Relaxed structures: P4/nmm WO3(001) on P-421m AgYTe2(001)

2 cells of WO3(001) on 1 of AgYTe2(001), with [1-10] along [100]; the film is strained by −5.0% and −5.0% in the plane and +4.7% along its normal. The learned potential PET-MAD placed the film on the substrate, for up to three pairs of terminations. DFT then relaxed up to 6 Å on each side of the interface, with the rest of the substrate held and the rest of the film rigid, and the same atoms of each slab alone.

The strained slab of P4/nmm WO3(001) alone (72 O and 24 W atoms), relaxed in r2SCAN+rVV10:
96
Lattice="7.1244 0 0 0 7.1244 0 0 0 38.4" pbc="T T F"
O 1.788 1.779 6.764
O 5.35 5.341 6.763
W 1.788 1.783 8.449
W 5.35 5.345 8.449
O 4.925 0.033 8.833
O 7.101 1.361 8.836
O 3.6 2.207 8.837
O 5.776 3.534 8.841
O 1.363 3.595 8.833
O 3.538 4.923 8.836
O 0.038 5.77 8.837
O 2.214 7.097 8.841
W 5.35 1.783 9.344
W 1.788 5.345 9.344
O 1.79 1.786 10.905
O 5.352 5.349 10.905
O 5.349 1.78 11.062
O 1.786 5.342 11.062
W 1.787 1.783 12.628
W 5.349 5.346 12.628
O 2.177 0.003 13.037
O 4.966 0.003 13.041
O 0.009 1.396 13.04
O 3.569 2.172 13.044
O 1.404 3.565 13.041
O 5.739 3.566 13.037
O 3.571 4.959 13.04
O 0.007 5.734 13.044
W 5.348 1.785 13.466
W 1.786 5.347 13.466
O 1.798 1.777 15.02
O 5.36 5.34 15.02
O 5.347 1.785 15.166
O 1.785 5.348 15.166
W 1.786 1.783 16.719
W 5.348 5.345 16.719
O 2.177 0.003 17.142
O 4.966 0.003 17.146
O 0.009 1.396 17.145
O 3.569 2.172 17.149
O 1.404 3.565 17.146
O 5.739 3.566 17.142
O 3.571 4.959 17.145
O 0.007 5.734 17.149
W 5.348 1.785 17.571
W 1.786 5.347 17.571
O 1.798 1.777 19.125
O 5.36 5.34 19.125
O 5.347 1.785 19.271
O 1.785 5.348 19.271
W 1.786 1.783 20.824
W 5.348 5.345 20.824
O 2.177 0.003 21.247
O 5.739 3.566 21.247
O 4.966 0.003 21.251
O 0.009 1.396 21.25
O 3.569 2.172 21.254
O 1.404 3.565 21.251
O 3.571 4.959 21.25
O 0.007 5.734 21.254
W 5.348 1.785 21.676
W 1.786 5.347 21.676
O 1.798 1.777 23.23
O 5.36 5.34 23.23
O 5.347 1.785 23.376
O 1.785 5.348 23.376
W 1.786 1.783 24.929
W 5.348 5.345 24.929
O 2.177 0.003 25.352
O 4.966 0.003 25.356
O 0.009 1.396 25.355
O 3.569 2.172 25.36
O 1.404 3.565 25.356
O 5.739 3.566 25.352
O 3.571 4.959 25.355
O 0.007 5.734 25.36
W 5.348 1.785 25.781
W 1.786 5.347 25.781
O 1.789 1.786 27.378
O 5.351 5.348 27.378
O 5.351 1.787 27.503
O 1.789 5.349 27.503
W 1.792 1.782 29.093
W 5.354 5.344 29.093
O 2.194 0.031 29.603
O 0.041 1.382 29.609
O 3.543 2.184 29.61
O 1.392 3.535 29.612
O 5.756 3.593 29.603
O 3.604 4.944 29.609
O 7.105 5.746 29.61
O 4.954 7.097 29.612
W 5.354 1.783 29.997
W 1.792 5.345 29.997
O 5.355 1.794 31.682
O 1.793 5.356 31.682
